Relaxed surfaces of SeIn2S2 (R-3m)

Miller indices refer to the conventional cell with roughly a = 3.8 Å, c = 26.9 Å. A slab's termination, or an adsorbate's site, needn't be the most stable one. Unless it was free, the lattice is the bulk crystal's, which may come from another functional.

A (0001) slab (4 In, 4 S and 2 Se atoms), relaxed in r2SCAN+rVV10 with the first 4 atoms held:
10
Lattice="3.8541 0 0 -1.927 3.3377 0 0 0 29.5688" pbc="T T F"
In 0 0 12.131
S 1.927 1.113 13.33
S 0 2.225 16.239
In 0 0 17.438
S 0 0 7.17
In 1.927 1.113 8.369
Se 0 2.225 10.25
Se 1.927 1.113 19.319
In 0 2.225 21.2
S 0 0 22.399
